Relaxed structures: P43212 ZnP2(001) on R-3m Sb2Te3(0001)

3 cells of ZnP2(001) on 5 of Sb2Te3(0001), with [110] along [10-10]; the film is strained by +4.1% and +0.2% in the plane and −1.5% along its normal. The learned potential PET-MAD placed the film on the substrate, for up to three pairs of terminations. DFT then relaxed up to 6 Å on each side of the interface, with the rest of the substrate held and the rest of the film rigid, and the same atoms of each slab alone.

The interface (48 P, 30 Sb, 45 Te and 24 Zn atoms), relaxed in r2SCAN+rVV10:
147
Lattice="0 7.4168 0 -10.7052 -3.7084 0 0 0 60.48" pbc="T T F"
Te -8.559 0 6.804
Te -4.277 0 6.804
Te -10.701 3.709 6.804
Te -6.418 3.709 6.804
Te -2.136 3.709 6.804
Sb -8.56 -2.469 8.495
Sb -10.701 1.239 8.495
Sb -6.419 1.239 8.495
Sb -2.137 1.239 8.495
Sb -4.278 4.948 8.495
Te -10.703 -1.234 10.467
Te -6.421 -1.234 10.467
Te -8.562 2.474 10.467
Te -4.28 2.474 10.467
Te -2.139 6.183 10.467
Sb -8.564 0 12.435
Sb -4.282 0 12.435
Sb 0 0 12.435
Sb -6.423 3.708 12.435
Sb -2.141 3.708 12.435
Te -8.564 -2.472 14.136
Te -6.423 1.236 14.136
Te -2.141 1.236 14.136
Te -4.282 4.944 14.136
Te 0 4.944 14.136
Te -6.423 -1.236 17.165
Te -8.564 2.472 17.165
Te -4.282 2.472 17.165
Te 0 2.472 17.165
Te -2.141 6.181 17.165
Sb -8.564 0 18.866
Sb -4.282 0 18.866
Sb 0 0 18.866
Sb -6.423 3.708 18.866
Sb -2.141 3.708 18.866
Te -8.564 -2.472 20.84
Te -6.423 1.236 20.84
Te -2.141 1.236 20.84
Te -4.282 4.944 20.84
Te 0 4.944 20.84
Sb -6.423 -1.236 22.814
Sb -8.564 2.472 22.814
Sb -4.282 2.472 22.814
Sb 0 2.472 22.814
Sb -2.141 6.181 22.814
Te -8.564 0 24.515
Te -4.282 0 24.515
Te 0 0 24.515
Te -6.423 3.708 24.515
Te -2.141 3.708 24.515
Te -8.564 -2.472 27.544
Te -6.423 1.236 27.544
Te -2.141 1.236 27.544
Te -4.282 4.944 27.544
Te 0 4.944 27.544
Sb -6.423 -1.236 29.245
Sb -8.564 2.472 29.245
Sb -4.282 2.472 29.245
Sb 0 2.472 29.245
Sb -2.141 6.181 29.245
Te -10.698 -3.688 31.209
Te -8.612 -0.016 31.215
Te -4.276 -0.038 31.244
Te -6.44 3.677 31.244
Te -2.091 3.691 31.207
Sb -0.005 4.931 33.122
Sb -8.496 -2.517 33.212
Sb -6.398 1.192 33.236
Sb -2.221 1.189 33.208
Sb -4.293 4.899 33.248
Te -6.346 -1.33 34.931
Te -4.341 2.371 34.948
Te -8.492 2.483 34.931
Te -0.014 2.558 34.86
Te -2.215 6.194 34.929
P -0.047 0.196 37.532
P -7.231 0.266 37.528
P -3.587 3.988 37.546
Zn -3.554 -1.072 37.681
Zn -7.208 2.628 37.677
Zn -0.02 2.59 37.652
P -5.344 3.602 38.743
P -5.466 -0.217 38.785
P -8.93 -0.117 38.798
P -1.76 -0.113 38.817
P -1.863 3.477 38.841
P -9.042 3.477 38.876
P -5.917 -2.014 39.965
P -9.505 1.676 40.026
P -2.364 1.691 40.004
Zn -8.303 -2.027 40.125
Zn -4.756 1.677 40.096
Zn -1.173 5.376 40.141
Zn -8.31 1.787 42.026
Zn -1.179 1.79 42.018
Zn -4.754 5.498 42.005
P -9.495 -1.93 42.139
P -5.927 1.778 42.133
P -2.368 5.484 42.145
P -8.946 -0.119 43.337
P -1.809 -0.119 43.337
P -5.433 -0.005 43.308
P -5.377 3.59 43.337
P -9.001 3.704 43.308
P -1.865 3.704 43.308
P -7.203 -0.596 44.531
P -3.635 3.112 44.531
P -0.066 6.821 44.531
Zn -3.616 0.675 44.676
Zn -7.184 4.384 44.676
Zn -0.048 4.383 44.676
Zn -7.322 0.683 46.507
Zn -0.186 0.683 46.507
Zn -3.754 4.391 46.507
P -3.749 -0.582 46.658
P -7.317 3.126 46.658
P -0.18 3.126 46.658
P -9.127 -0.106 47.847
P -1.99 -0.106 47.847
P -5.559 3.603 47.847
P -5.512 0 47.885
P -9.08 3.708 47.885
P -1.943 3.708 47.885
P -8.564 -1.919 49.037
P -4.996 1.789 49.037
P -1.428 5.497 49.037
Zn -6.181 -1.908 49.184
Zn -9.749 1.8 49.184
Zn -2.612 1.8 49.184
Zn -9.754 -2.005 51.046
Zn -6.185 1.704 51.046
Zn -2.617 5.412 51.046
P -8.55 1.715 51.178
P -1.413 1.715 51.178
P -4.982 5.423 51.178
P -5.465 -0.197 52.334
P -9.034 3.512 52.334
P -1.897 3.512 52.334
P -9.187 -0.08 52.389
P -2.05 -0.08 52.389
P -5.619 3.629 52.389
Zn -7.36 -1.182 53.293
Zn -3.792 2.527 53.293
Zn -0.224 6.235 53.293
P -3.75 0.221 53.718
P -7.318 3.929 53.718
P -0.182 3.929 53.718

The strained slab of P43212 ZnP2(001) alone (48 P and 24 Zn atoms), relaxed in r2SCAN+rVV10:
72
Lattice="0 7.4168 0 -10.7052 -3.7084 0 0 0 30.24" pbc="T T F"
P -7.202 0.16 6.964
P -0.065 0.16 6.964
P -3.634 3.87 6.965
Zn -3.587 -1.236 7.406
Zn -7.155 2.471 7.406
Zn -0.018 2.471 7.406
P -8.889 -0.141 8.304
P -1.752 -0.14 8.304
P -5.321 3.568 8.304
P -5.491 -0.253 8.355
P -9.059 3.455 8.355
P -1.923 3.455 8.355
P -5.928 -2.05 9.523
P -9.497 1.658 9.522
P -2.361 1.658 9.523
Zn -8.316 -2.065 9.647
Zn -4.747 1.644 9.648
Zn -1.179 5.352 9.647
Zn -8.318 1.757 11.543
Zn -1.181 1.757 11.543
Zn -4.75 5.465 11.543
P -9.499 -1.966 11.665
P -5.931 1.743 11.665
P -2.362 5.451 11.665
P -5.433 -0.04 12.832
P -9.002 3.668 12.832
P -1.865 3.668 12.832
P -8.946 -0.155 12.861
P -1.809 -0.155 12.861
P -5.378 3.554 12.861
P -7.203 -0.632 14.056
P -3.635 3.077 14.056
P -0.067 6.785 14.056
Zn -3.616 0.639 14.2
Zn -7.185 4.348 14.2
Zn -0.048 4.348 14.2
Zn -7.323 0.647 16.032
Zn -0.186 0.647 16.032
Zn -3.754 4.355 16.032
P -3.749 -0.618 16.182
P -7.317 3.09 16.182
P -0.181 3.09 16.182
P -9.127 -0.142 17.371
P -1.991 -0.142 17.371
P -5.512 -0.036 17.409
P -5.559 3.567 17.371
P -9.08 3.672 17.409
P -1.944 3.672 17.409
P -8.565 -1.955 18.561
P -4.996 1.753 18.561
P -1.428 5.462 18.561
Zn -6.181 -1.944 18.708
Zn -9.749 1.764 18.708
Zn -2.613 1.764 18.708
Zn -9.754 -2.04 20.57
Zn -6.185 1.668 20.57
Zn -2.617 5.376 20.57
P -8.55 1.679 20.703
P -1.414 1.679 20.703
P -4.982 5.387 20.703
P -5.465 -0.232 21.858
P -9.188 -0.116 21.913
P -2.051 -0.116 21.913
P -9.034 3.476 21.858
P -1.897 3.476 21.858
P -5.619 3.593 21.913
Zn -7.361 -1.217 22.817
Zn -3.792 2.491 22.817
Zn -0.224 6.199 22.817
P -3.75 0.185 23.242
P -7.319 3.893 23.242
P -0.182 3.893 23.242
